Relaxed structures from a DFT study of Ni substituting for Si at the coincidence interface of Pnma NiSi(010) with two sheets of graphene

They can include metastable forms and reference structures, such as a clean host or a free molecule. Learned potentials proposed many of the starting structures, and made any amorphous part.

A periodic cell (48 Ni and 48 Si atoms), relaxed in r2SCAN+rVV10:
96
Lattice="10.1996 0 0 0 10.0119 0 0 0 11.1134" pbc="T T T"
Si 0.91 0.835 0.464
Si 6.01 0.835 0.465
Si 0.91 4.172 0.464
Si 6.01 4.172 0.464
Si 0.91 7.509 0.465
Si 6.01 7.509 0.464
Ni 2.508 2.504 1.047
Ni 7.608 2.504 1.047
Ni 2.509 5.841 1.046
Ni 7.609 5.84 1.047
Ni 2.509 9.178 1.047
Ni 7.608 9.178 1.047
Ni 5.058 2.503 1.732
Ni 10.158 2.502 1.731
Ni 5.059 5.84 1.732
Ni 10.158 5.84 1.731
Ni 5.059 9.177 1.731
Ni 10.159 9.178 1.731
Si 3.46 0.835 2.314
Si 8.56 0.835 2.314
Si 3.459 4.173 2.314
Si 8.56 4.172 2.314
Si 3.46 7.51 2.313
Si 8.56 7.51 2.313
Si 1.638 2.503 3.243
Si 6.739 2.503 3.243
Si 1.639 5.841 3.243
Si 6.739 5.84 3.243
Si 1.639 9.178 3.243
Si 6.739 9.178 3.242
Ni 0.04 0.834 3.826
Ni 5.14 0.835 3.826
Ni 0.04 4.172 3.826
Ni 5.139 4.173 3.825
Ni 0.04 7.51 3.826
Ni 5.14 7.51 3.825
Ni 2.591 0.835 4.51
Ni 7.69 0.834 4.51
Ni 2.59 4.172 4.51
Ni 7.69 4.172 4.51
Ni 2.59 7.509 4.51
Ni 7.691 7.509 4.509
Si 4.189 2.504 5.092
Si 9.289 2.503 5.092
Si 4.189 5.841 5.092
Si 9.289 5.841 5.093
Si 4.189 9.178 5.092
Si 9.289 9.178 5.093
Si 0.91 0.834 6.021
Si 6.01 0.834 6.021
Si 0.91 4.172 6.021
Si 6.009 4.172 6.02
Si 0.91 7.509 6.021
Si 6.01 7.509 6.02
Ni 2.508 2.503 6.604
Ni 7.608 2.504 6.604
Ni 2.509 5.84 6.604
Ni 7.608 5.841 6.603
Ni 2.508 9.178 6.604
Ni 7.608 9.178 6.604
Ni 5.059 2.503 7.287
Ni 10.158 2.502 7.288
Ni 5.059 5.841 7.288
Ni 10.158 5.84 7.288
Ni 5.058 9.177 7.288
Ni 10.158 9.177 7.288
Si 3.46 0.835 7.87
Si 8.559 0.835 7.87
Si 3.46 4.172 7.871
Si 8.56 4.172 7.87
Si 3.46 7.509 7.87
Si 8.56 7.509 7.871
Si 1.639 2.503 8.8
Si 6.738 2.503 8.799
Si 1.639 5.84 8.799
Si 6.739 5.84 8.799
Si 1.639 9.177 8.8
Si 6.739 9.177 8.8
Ni 0.04 0.835 9.382
Ni 5.14 0.835 9.382
Ni 0.04 4.173 9.382
Ni 5.14 4.172 9.382
Ni 0.04 7.509 9.382
Ni 5.141 7.509 9.382
Ni 2.591 0.834 10.066
Ni 7.69 0.834 10.066
Ni 2.59 4.172 10.066
Ni 7.69 4.171 10.066
Ni 2.591 7.509 10.066
Ni 7.691 7.508 10.066
Si 4.189 2.503 10.649
Si 9.289 2.503 10.649
Si 4.189 5.84 10.649
Si 9.289 5.84 10.649
Si 4.189 9.178 10.649
Si 9.289 9.178 10.649

A periodic cell (49 Ni and 47 Si atoms), relaxed in r2SCAN+rVV10:
96
Lattice="10.1996 0 0 0 10.0119 0 0 0 11.1134" pbc="T T T"
Ni 0.769 0.835 0.508
Si 6.033 0.834 0.458
Si 0.907 4.161 0.461
Si 6.016 4.161 0.451
Si 0.908 7.52 0.461
Si 6.016 7.52 0.451
Ni 7.614 2.511 1.041
Ni 2.523 2.576 1.043
Ni 2.514 5.84 1.039
Ni 7.603 5.84 1.036
Ni 2.523 9.107 1.042
Ni 7.614 9.168 1.042
Ni 5.067 2.498 1.722
Ni 5.061 5.841 1.721
Ni 10.162 5.841 1.727
Ni 5.067 9.186 1.721
Ni 10.088 2.638 1.83
Ni 10.087 9.043 1.829
Si 3.39 0.836 2.221
Si 8.635 0.834 2.252
Si 3.473 4.179 2.316
Si 8.532 4.207 2.337
Si 3.473 7.504 2.315
Si 8.532 7.475 2.338
Si 1.632 2.511 3.202
Si 6.742 2.485 3.228
Si 1.652 5.841 3.241
Si 6.725 5.841 3.25
Si 1.631 9.171 3.201
Si 6.742 9.197 3.228
Ni 0.047 0.835 3.82
Ni 5.106 0.834 3.79
Ni 5.141 4.167 3.83
Ni 5.141 7.514 3.829
Ni 0.034 4.217 3.854
Ni 0.035 7.464 3.854
Ni 2.577 0.835 4.479
Ni 7.699 0.835 4.494
Ni 2.593 4.168 4.508
Ni 7.676 4.167 4.516
Ni 2.593 7.515 4.508
Ni 7.676 7.516 4.515
Si 4.179 2.493 5.082
Si 9.296 2.512 5.076
Si 4.186 5.841 5.096
Si 9.27 5.842 5.125
Si 4.18 9.19 5.082
Si 9.296 9.171 5.075
Si 0.913 0.835 6.014
Si 6.008 0.835 5.99
Si 0.914 4.182 6.024
Si 6.001 4.17 6.029
Si 0.913 7.498 6.023
Si 6.001 7.51 6.029
Ni 2.509 2.5 6.601
Ni 7.606 2.505 6.587
Ni 2.512 5.841 6.608
Ni 7.598 5.84 6.626
Ni 2.509 9.181 6.601
Ni 7.607 9.175 6.587
Ni 5.056 2.492 7.279
Ni 10.165 2.515 7.268
Ni 5.066 5.841 7.298
Ni 10.15 5.841 7.304
Ni 5.056 9.191 7.279
Ni 10.165 9.167 7.268
Si 8.554 0.835 7.84
Si 3.452 0.835 7.885
Si 3.459 4.167 7.87
Si 8.562 4.161 7.878
Si 3.459 7.515 7.87
Si 8.561 7.52 7.879
Si 1.626 2.484 8.821
Si 6.743 2.493 8.79
Si 1.628 5.84 8.802
Si 6.752 5.841 8.833
Si 1.625 9.199 8.823
Si 6.744 9.187 8.789
Ni 0.024 0.835 9.279
Ni 5.154 0.833 9.377
Ni 0.038 4.153 9.391
Ni 5.147 4.164 9.374
Ni 0.039 7.528 9.391
Ni 5.147 7.517 9.374
Ni 2.61 0.837 10.048
Ni 7.707 0.835 10.055
Ni 7.717 4.135 10.068
Ni 2.589 4.18 10.054
Ni 2.59 7.503 10.054
Ni 7.717 7.547 10.069
Si 4.181 2.496 10.645
Si 4.202 5.841 10.639
Si 9.285 5.841 10.636
Si 4.179 9.187 10.646
Si 9.415 2.4 10.732
Si 9.414 9.283 10.731

A periodic cell (84 C, 66 Ni and 64 Si atoms), relaxed in r2SCAN+rVV10 with the first 58 atoms held:
214
Lattice="5.0979 5.5565 0 -10.1958 11.1131 0 0.3987 -1.5391 21.9629" pbc="T T T"
C 0.135 -0.316 16.065
C -0.919 0.656 16.063
C 1.834 1.535 16.065
C -0.594 2.065 16.065
C 0.781 2.507 16.068
C -3.021 2.595 16.069
C -1.647 3.036 16.068
C 3.533 3.387 16.069
C 1.106 3.917 16.067
C -1.322 4.446 16.077
C 2.48 4.359 16.07
C 0.053 4.889 16.073
C -3.749 4.976 16.093
C -2.375 5.417 16.093
C 2.805 5.77 16.07
C -4.802 5.947 16.101
C 0.378 6.3 16.075
C 1.752 6.742 16.068
C -2.049 6.828 16.102
C -0.675 7.27 16.094
C -4.477 7.357 16.11
C -3.103 7.799 16.105
C -6.905 7.886 16.104
C -5.531 8.328 16.111
C -0.35 8.68 16.095
C -7.959 8.858 16.09
C 1.024 9.122 16.084
C -2.778 9.209 16.11
C -5.206 9.739 16.106
C -1.403 9.651 16.106
C -3.831 10.181 16.111
C -7.634 10.268 16.077
C -6.26 10.71 16.086
C -1.078 11.061 16.106
C -8.687 11.239 16.065
C -3.506 11.59 16.111
C -2.132 12.033 16.112
C -5.935 12.12 16.08
C -4.56 12.562 16.097
C -6.988 13.09 16.068
C -4.235 13.972 16.084
C -5.289 14.943 16.072
Si -0.189 -0.457 19.531
Si -2.741 3.088 19.543
Si 2.358 3.109 19.535
Si -5.304 5.098 19.546
Si -0.199 5.089 19.543
Si -2.754 8.647 19.548
Si -7.851 8.66 19.534
Si -5.306 10.656 19.54
Ni 0.627 1.664 19.604
Ni -1.927 6.532 19.612
Ni 3.173 6.527 19.611
Ni -4.482 7.213 19.619
Ni 0.625 7.204 19.621
Ni -7.029 12.102 19.615
Ni -1.935 12.096 19.614
Ni -4.481 12.772 19.607
Si -3.172 4.699 0.848
Si -5.727 6.561 0.843
Si -3.177 10.257 0.843
Si -5.726 12.125 0.845
Si -0.614 1.01 0.854
Ni -2.3 2.51 0.883
Ni 0.251 3.203 0.886
Si 1.93 4.711 0.853
Si -0.622 6.557 0.852
Ni -7.407 8.071 0.878
Ni -2.307 8.063 0.874
Ni -4.858 8.754 0.872
Ni 0.247 8.75 0.878
Si -8.271 10.271 0.852
Ni -7.401 13.632 0.884
Ni -4.851 14.319 0.879
Si 1.201 1.932 2.538
Si -1.348 3.792 2.528
Ni -4.775 5.289 2.52
Ni 0.336 5.294 2.533
Ni -2.223 5.969 2.522
Ni 2.89 5.978 2.53
Si -3.916 7.469 2.513
Si 1.196 7.476 2.526
Si -1.364 9.34 2.522
Si -6.458 9.351 2.523
Ni -9.858 10.86 2.534
Ni -4.771 10.855 2.516
Ni -7.312 11.536 2.534
Ni -2.225 11.528 2.519
Si -3.908 13.037 2.521
Si -6.448 14.911 2.529
Si -0.613 1.017 4.199
Ni -2.3 2.516 4.177
Ni 0.251 3.203 4.198
Si -3.179 4.696 4.18
Si 1.945 4.708 4.198
Si -5.732 6.563 4.181
Si -0.634 6.566 4.18
Ni -7.414 8.076 4.178
Ni -2.333 8.062 4.169
Ni -4.866 8.748 4.168
Ni 0.232 8.75 4.175
Si -3.192 10.25 4.174
Si -8.268 10.273 4.202
Si -5.708 12.125 4.194
Ni -7.393 13.64 4.192
Ni -4.851 14.316 4.179
Ni -4.794 5.281 5.822
Ni 0.335 5.289 5.818
Ni -2.238 5.976 5.816
Si 1.217 7.483 5.831
Si -1.399 9.329 5.839
Si -6.424 9.356 5.837
Ni -2.253 11.516 5.818
Ni -7.304 11.558 5.849
Si 1.218 1.951 5.883
Si -1.368 3.79 5.87
Si 3.778 3.781 5.886
Ni 2.887 5.988 5.859
Si -3.953 7.472 5.88
Ni -9.868 10.872 5.852
Ni -4.767 10.855 5.866
Si -3.906 13.065 5.885
Ni -7.403 8.12 7.433
Ni 0.238 8.767 7.404
Si -0.651 1.048 7.537
Ni 0.248 3.207 7.517
Si 1.915 4.726 7.532
Si -3.203 4.768 7.542
Si -5.888 6.409 7.525
Si -0.623 6.58 7.464
Ni -2.346 8.054 7.496
Si -3.189 10.207 7.53
Si -8.269 10.284 7.516
Si -5.701 12.161 7.517
Ni -4.824 14.337 7.535
Ni -2.333 2.578 7.556
Ni 2.811 2.566 7.56
Ni -4.886 8.707 7.579
Ni 0.352 5.319 9.037
Ni 2.836 6.074 9.05
Ni 0.382 -0.203 9.054
Si -1.381 3.907 9.13
Ni -4.833 5.206 9.074
Ni -2.127 6.063 9.078
Ni -4.729 10.901 9.072
Ni -7.297 11.584 9.072
Si 1.163 1.901 9.156
Si 3.699 4.026 9.178
Si -3.922 7.317 9.168
Si 1.03 7.482 9.193
Si -6.53 9.532 9.172
Si -1.111 8.831 9.347
Ni -2.153 10.888 9.327
Si -3.385 12.818 9.385
Ni -6.128 7.443 9.526
Ni -5.553 13.205 9.591
C 0.186 -0.269 12.676
C 0.51 1.141 12.68
C 1.885 1.583 12.681
C -1.918 1.67 12.682
C -0.543 2.112 12.682
C -2.971 2.642 12.7
C 2.208 2.993 12.678
C 3.583 3.437 12.675
C -0.219 3.522 12.69
C 1.156 3.965 12.682
C -2.646 4.052 12.707
C -1.271 4.494 12.704
C 3.908 4.846 12.677
C -3.698 5.023 12.719
C 1.48 5.375 12.684
C 2.855 5.817 12.677
C -0.947 5.903 12.711
C 0.428 6.346 12.703
C -3.374 6.433 12.727
C -1.999 6.875 12.722
C -5.801 6.963 12.736
C -4.425 7.405 12.736
C 0.752 7.756 12.713
C -6.853 7.935 12.733
C -1.674 8.285 12.731
C -0.299 8.728 12.729
C -4.101 8.815 12.733
C -6.529 9.345 12.721
C -2.727 9.257 12.733
C -5.154 9.786 12.724
C -8.957 9.873 12.688
C 0.025 10.137 12.728
C -7.582 10.315 12.698
C -2.402 10.667 12.731
C -1.027 11.109 12.734
C -4.829 11.195 12.713
C -3.455 11.639 12.729
C -7.259 11.725 12.686
C -5.883 12.166 12.684
C -3.131 13.048 12.726
C -5.558 13.578 12.672
C -4.182 14.02 12.698
Si -3.486 5.943 21.145
Si -6.042 7.8 21.149
Si -0.937 7.794 21.149
Si -3.49 11.511 21.147
Si 1.611 0.403 21.151
Si -0.929 2.231 21.15
Ni -4.373 3.762 21.157
Ni 0.728 3.763 21.16
Ni -1.822 4.418 21.159
Ni 3.284 4.426 21.161
Si 1.618 5.944 21.152
Ni -9.469 9.33 21.157
Ni -4.38 9.326 21.155
Ni -6.925 9.985 21.156
Ni -1.829 9.98 21.158
Si -6.031 13.357 21.152

A periodic cell (84 C, 66 Ni and 64 Si atoms), relaxed in r2SCAN+rVV10 with the first 58 atoms held:
214
Lattice="5.0979 5.5565 0 -10.1958 11.1131 0 0.3987 -1.5391 21.9629" pbc="T T T"
C 0.135 -0.316 16.065
C -0.919 0.656 16.063
C 1.834 1.535 16.065
C -0.594 2.065 16.065
C 0.781 2.507 16.068
C -3.021 2.595 16.069
C -1.647 3.036 16.068
C 3.533 3.387 16.069
C 1.106 3.917 16.067
C -1.322 4.446 16.077
C 2.48 4.359 16.07
C 0.053 4.889 16.073
C -3.749 4.976 16.093
C -2.375 5.417 16.093
C 2.805 5.77 16.07
C -4.802 5.947 16.101
C 0.378 6.3 16.075
C 1.752 6.742 16.068
C -2.049 6.828 16.102
C -0.675 7.27 16.094
C -4.477 7.357 16.11
C -3.103 7.799 16.105
C -6.905 7.886 16.104
C -5.531 8.328 16.111
C -0.35 8.68 16.095
C -7.959 8.858 16.09
C 1.024 9.122 16.084
C -2.778 9.209 16.11
C -5.206 9.739 16.106
C -1.403 9.651 16.106
C -3.831 10.181 16.111
C -7.634 10.268 16.077
C -6.26 10.71 16.086
C -1.078 11.061 16.106
C -8.687 11.239 16.065
C -3.506 11.59 16.111
C -2.132 12.033 16.112
C -5.935 12.12 16.08
C -4.56 12.562 16.097
C -6.988 13.09 16.068
C -4.235 13.972 16.084
C -5.289 14.943 16.072
Si -0.189 -0.457 19.531
Si -2.741 3.088 19.543
Si 2.358 3.109 19.535
Si -5.304 5.098 19.546
Si -0.199 5.089 19.543
Si -2.754 8.647 19.548
Si -7.851 8.66 19.534
Si -5.306 10.656 19.54
Ni 0.627 1.664 19.604
Ni -1.927 6.532 19.612
Ni 3.173 6.527 19.611
Ni -4.482 7.213 19.619
Ni 0.625 7.204 19.621
Ni -7.029 12.102 19.615
Ni -1.935 12.096 19.614
Ni -4.481 12.772 19.607
Si -3.164 4.696 0.85
Si -5.728 6.566 0.836
Si -3.179 10.255 0.836
Si -5.732 12.134 0.84
Si -0.614 1.009 0.858
Ni -2.296 2.508 0.886
Ni 0.252 3.205 0.886
Si 1.931 4.719 0.861
Si -0.616 6.552 0.855
Ni -7.41 8.078 0.877
Ni -2.301 8.061 0.875
Ni 0.253 8.747 0.88
Ni -4.859 8.756 0.866
Si -8.281 10.28 0.853
Ni -7.406 13.639 0.885
Ni -4.858 14.326 0.874
Si 1.195 1.945 2.549
Si -1.338 3.78 2.538
Ni -4.769 5.286 2.508
Ni 0.341 5.289 2.541
Ni -2.213 5.963 2.526
Ni 2.892 5.978 2.549
Si -3.91 7.463 2.499
Si 1.203 7.471 2.531
Si -1.358 9.345 2.511
Si -6.464 9.37 2.509
Ni -9.863 10.869 2.543
Ni -4.776 10.865 2.506
Ni -7.32 11.55 2.531
Ni -2.232 11.534 2.501
Si -3.919 13.048 2.515
Si -6.453 14.913 2.538
Si -5.74 6.571 4.146
Ni -7.419 8.089 4.145
Ni -2.323 8.056 4.144
Ni -4.869 8.753 4.142
Si -3.188 10.243 4.147
Si -0.606 1.013 4.227
Ni -2.294 2.511 4.197
Ni 0.253 3.204 4.227
Si -3.167 4.681 4.17
Si 1.932 4.721 4.227
Si -0.618 6.557 4.197
Ni 0.237 8.742 4.166
Si -8.273 10.287 4.207
Si -5.718 12.145 4.181
Ni -7.401 13.653 4.213
Ni -4.857 14.332 4.183
Ni -4.792 5.273 5.769
Ni -2.234 5.966 5.8
Si -3.955 7.46 5.822
Si -1.4 9.322 5.825
Si -6.429 9.363 5.804
Ni -4.769 10.87 5.825
Ni -2.251 11.524 5.769
Si 1.223 1.961 5.925
Si -1.354 3.786 5.894
Si 3.78 3.794 5.907
Ni 0.324 5.308 5.886
Ni 2.884 5.989 5.885
Si 1.212 7.496 5.861
Ni -9.855 10.879 5.886
Ni -7.294 11.562 5.86
Si -3.897 13.07 5.862
Si -5.818 6.45 7.427
Ni -2.449 8.04 7.414
Ni -7.379 8.107 7.408
Ni 0.23 8.796 7.379
Si -3.187 10.203 7.444
Si -3.218 4.759 7.52
Si -0.678 6.673 7.512
Ni -4.902 8.695 7.521
Si -8.216 10.257 7.531
Si -5.67 12.142 7.519
Ni -4.799 14.331 7.531
Si -0.644 1.037 7.576
Ni -2.314 2.573 7.567
Ni 2.841 2.555 7.588
Ni 0.26 3.208 7.597
Si 1.909 4.736 7.579
Ni -4.881 5.196 9.04
Ni 0.326 5.421 9.047
Ni 0.42 -0.24 9.055
Si -1.387 3.956 9.119
Ni -2.206 6.042 9.051
Ni 2.812 6.1 9.071
Ni -4.635 10.889 9.063
Ni -7.232 11.496 9.099
Si 1.24 1.84 9.166
Si 3.705 4.045 9.189
Si -3.951 7.368 9.211
Si 1.051 7.632 9.208
Si -6.415 9.425 9.216
Si -3.431 12.855 9.28
Ni -1.119 8.42 9.415
Ni -6.267 7.231 9.511
Si -2.021 10.56 9.524
Ni -5.578 13.2 9.585
C 0.176 -0.342 12.675
C 0.5 1.068 12.677
C 1.875 1.51 12.68
C -1.928 1.597 12.676
C -0.553 2.039 12.676
C 2.198 2.921 12.676
C -0.229 3.449 12.683
C 3.573 3.364 12.674
C 1.146 3.892 12.677
C -2.657 3.979 12.702
C -1.282 4.421 12.697
C 3.898 4.773 12.676
C -3.709 4.95 12.722
C 1.47 5.302 12.679
C 2.845 5.744 12.673
C -0.957 5.83 12.707
C 0.417 6.273 12.698
C -3.384 6.359 12.733
C -2.009 6.801 12.721
C -4.435 7.331 12.749
C 0.742 7.682 12.707
C -6.863 7.861 12.742
C 2.117 8.125 12.693
C -1.685 8.212 12.73
C -4.111 8.741 12.748
C -0.31 8.655 12.724
C -6.539 9.271 12.728
C -5.164 9.713 12.736
C -8.967 9.8 12.689
C 0.014 10.064 12.737
C -7.592 10.242 12.701
C -4.84 11.122 12.724
C -3.466 11.566 12.747
C -7.269 11.652 12.688
C -5.893 12.093 12.69
C -3.141 12.975 12.734
C -5.568 13.505 12.674
C -4.192 13.947 12.7
C -5.81 6.889 12.753
C -2.737 9.183 12.753
C -2.413 10.593 12.76
C -1.037 11.036 12.761
Si -3.482 5.943 21.144
Si -6.045 7.804 21.147
Si -3.49 11.513 21.147
Si -6.035 13.36 21.15
Si 1.609 0.406 21.151
Si -0.928 2.23 21.15
Ni -4.371 3.762 21.156
Ni 0.73 3.763 21.158
Ni -1.819 4.417 21.16
Ni 3.284 4.427 21.163
Si 1.619 5.944 21.153
Si -0.934 7.792 21.151
Ni -9.471 9.332 21.155
Ni -4.381 9.328 21.155
Ni -6.928 9.989 21.156
Ni -1.829 9.981 21.156

A periodic cell (84 C, 66 Ni and 64 Si atoms), relaxed in r2SCAN+rVV10 with the first 58 atoms held:
214
Lattice="5.0979 5.5565 0 -10.1958 11.1131 0 0.3987 -1.5391 21.9629" pbc="T T T"
C 0.135 -0.316 16.065
C -0.919 0.656 16.063
C 1.834 1.535 16.065
C -0.594 2.065 16.065
C 0.781 2.507 16.068
C -3.021 2.595 16.069
C -1.647 3.036 16.068
C 3.533 3.387 16.069
C 1.106 3.917 16.067
C -1.322 4.446 16.077
C 2.48 4.359 16.07
C 0.053 4.889 16.073
C -3.749 4.976 16.093
C -2.375 5.417 16.093
C 2.805 5.77 16.07
C -4.802 5.947 16.101
C 0.378 6.3 16.075
C 1.752 6.742 16.068
C -2.049 6.828 16.102
C -0.675 7.27 16.094
C -4.477 7.357 16.11
C -3.103 7.799 16.105
C -6.905 7.886 16.104
C -5.531 8.328 16.111
C -0.35 8.68 16.095
C -7.959 8.858 16.09
C 1.024 9.122 16.084
C -2.778 9.209 16.11
C -5.206 9.739 16.106
C -1.403 9.651 16.106
C -3.831 10.181 16.111
C -7.634 10.268 16.077
C -6.26 10.71 16.086
C -1.078 11.061 16.106
C -8.687 11.239 16.065
C -3.506 11.59 16.111
C -2.132 12.033 16.112
C -5.935 12.12 16.08
C -4.56 12.562 16.097
C -6.988 13.09 16.068
C -4.235 13.972 16.084
C -5.289 14.943 16.072
Si -0.189 -0.457 19.531
Si -2.741 3.088 19.543
Si 2.358 3.109 19.535
Si -5.304 5.098 19.546
Si -0.199 5.089 19.543
Si -2.754 8.647 19.548
Si -7.851 8.66 19.534
Si -5.306 10.656 19.54
Ni 0.627 1.664 19.604
Ni -1.927 6.532 19.612
Ni 3.173 6.527 19.611
Ni -4.482 7.213 19.619
Ni 0.625 7.204 19.621
Ni -7.029 12.102 19.615
Ni -1.935 12.096 19.614
Ni -4.481 12.772 19.607
Si -3.167 4.704 0.85
Si 1.938 4.706 0.845
Si -5.726 6.573 0.842
Si -0.627 6.561 0.846
Si -3.172 10.266 0.847
Si -5.726 12.132 0.842
Si -0.611 1.008 0.851
Ni -2.295 2.511 0.877
Ni 0.255 3.201 0.87
Ni -7.407 8.078 0.874
Ni -2.304 8.07 0.87
Ni -4.855 8.761 0.879
Ni 0.25 8.753 0.88
Si -8.272 10.275 0.852
Ni -7.402 13.63 0.881
Ni -4.852 14.323 0.873
Si 1.197 1.931 2.532
Si -1.334 3.787 2.519
Ni -4.774 5.298 2.51
Ni 0.346 5.285 2.508
Ni -2.213 5.972 2.529
Ni 2.896 5.971 2.528
Si -3.897 7.476 2.517
Si 1.208 7.465 2.512
Si -1.364 9.343 2.525
Si -6.467 9.359 2.525
Ni -9.861 10.859 2.534
Ni -4.773 10.869 2.506
Ni -7.317 11.54 2.536
Ni -2.22 11.541 2.519
Si -3.905 13.049 2.524
Si -6.45 14.903 2.531
Ni 0.244 8.737 4.148
Ni -4.857 8.778 4.133
Si -0.608 1.001 4.209
Ni -2.285 2.506 4.164
Ni 0.254 3.188 4.2
Si -3.181 4.682 4.153
Si 1.938 4.703 4.193
Si -5.723 6.588 4.186
Si -0.605 6.565 4.158
Ni -7.41 8.091 4.189
Ni -2.319 8.084 4.198
Si -8.272 10.275 4.212
Si -3.182 10.27 4.166
Si -5.717 12.138 4.187
Ni -7.409 13.639 4.2
Ni -4.861 14.325 4.179
Ni -2.216 5.999 5.731
Ni -4.736 5.313 5.777
Ni 0.34 5.265 5.827
Si 1.233 7.45 5.796
Si -6.374 9.33 5.844
Si -1.36 9.423 5.813
Ni -4.765 10.87 5.838
Ni -2.238 11.539 5.77
Si 1.192 1.962 5.93
Si -1.34 3.77 5.861
Si 3.766 3.763 5.899
Ni 2.888 5.961 5.868
Si -4.003 7.494 5.867
Ni -9.875 10.865 5.879
Ni -7.315 11.55 5.855
Si -3.91 13.062 5.863
Si -3.199 4.772 7.347
Ni 0.231 8.716 7.306
Si -0.632 6.597 7.425
Ni -7.386 8.1 7.361
Ni -2.354 8.091 7.365
Si 1.876 4.685 7.543
Si -8.241 10.213 7.488
Si -3.183 10.279 7.49
Si -5.705 12.127 7.518
Ni -4.843 14.305 7.54
Si -0.658 1.042 7.553
Ni 2.786 2.524 7.571
Ni -2.324 2.606 7.557
Ni -4.839 8.727 7.62
Ni 0.196 3.191 7.653
Ni -0.899 10.728 8.012
Si -4.327 6.715 8.604
Ni 0.398 -0.271 9.018
Ni 0.296 5.375 9.038
Ni 2.823 6.042 9.003
Ni -2.204 6.206 8.994
Ni -4.693 10.895 9.125
Ni -7.273 11.462 9.059
Si 1.215 1.804 9.182
Si -1.524 4.048 9.215
Si 3.675 4.017 9.163
Si 1.1 7.486 9.204
Si -6.452 9.401 9.156
Si -3.545 12.96 9.212
Si -1.153 8.676 9.329
Ni -3.86 4.181 9.357
Ni -6.396 7.198 9.355
Ni -5.68 13.183 9.604
Si -2.43 10.782 9.753
C 0.066 -0.388 12.674
C 0.39 1.022 12.677
C 1.765 1.464 12.679
C -0.662 1.993 12.681
C 2.089 2.875 12.675
C 3.463 3.318 12.671
C -0.338 3.403 12.69
C 1.036 3.846 12.681
C -2.765 3.932 12.722
C -1.391 4.375 12.712
C 3.789 4.727 12.675
C -3.817 4.904 12.731
C 1.361 5.255 12.687
C 2.736 5.698 12.68
C -1.067 5.784 12.719
C 0.308 6.226 12.71
C -3.493 6.314 12.736
C -5.919 6.843 12.749
C -2.119 6.755 12.736
C 3.06 7.108 12.687
C -4.544 7.285 12.743
C 0.633 7.636 12.727
C -6.973 7.816 12.742
C 2.008 8.079 12.714
C -6.648 9.225 12.723
C -5.273 9.667 12.736
C -9.076 9.754 12.686
C -7.701 10.196 12.698
C -4.949 11.077 12.731
C -7.378 11.606 12.686
C -6.003 12.047 12.689
C -3.25 12.929 12.741
C -5.678 13.459 12.67
C -4.301 13.901 12.698
C -1.795 8.165 12.759
C -0.42 8.607 12.752
C -4.22 8.695 12.752
C -2.847 9.136 12.775
C -0.095 10.018 12.752
C -2.523 10.547 12.778
C -1.146 10.99 12.77
C -3.576 11.521 12.764
Si 1.612 0.398 21.144
Si -0.931 2.236 21.146
Si -3.486 5.949 21.149
Si -6.041 7.802 21.148
Si -0.935 7.797 21.149
Si -3.489 11.511 21.147
Ni -4.372 3.766 21.162
Ni 0.729 3.764 21.16
Ni -1.822 4.42 21.154
Ni 3.285 4.426 21.158
Si 1.619 5.944 21.152
Ni -9.469 9.328 21.154
Ni -4.378 9.327 21.159
Ni -6.923 9.985 21.155
Ni -1.827 9.982 21.154
Si -6.031 13.356 21.15
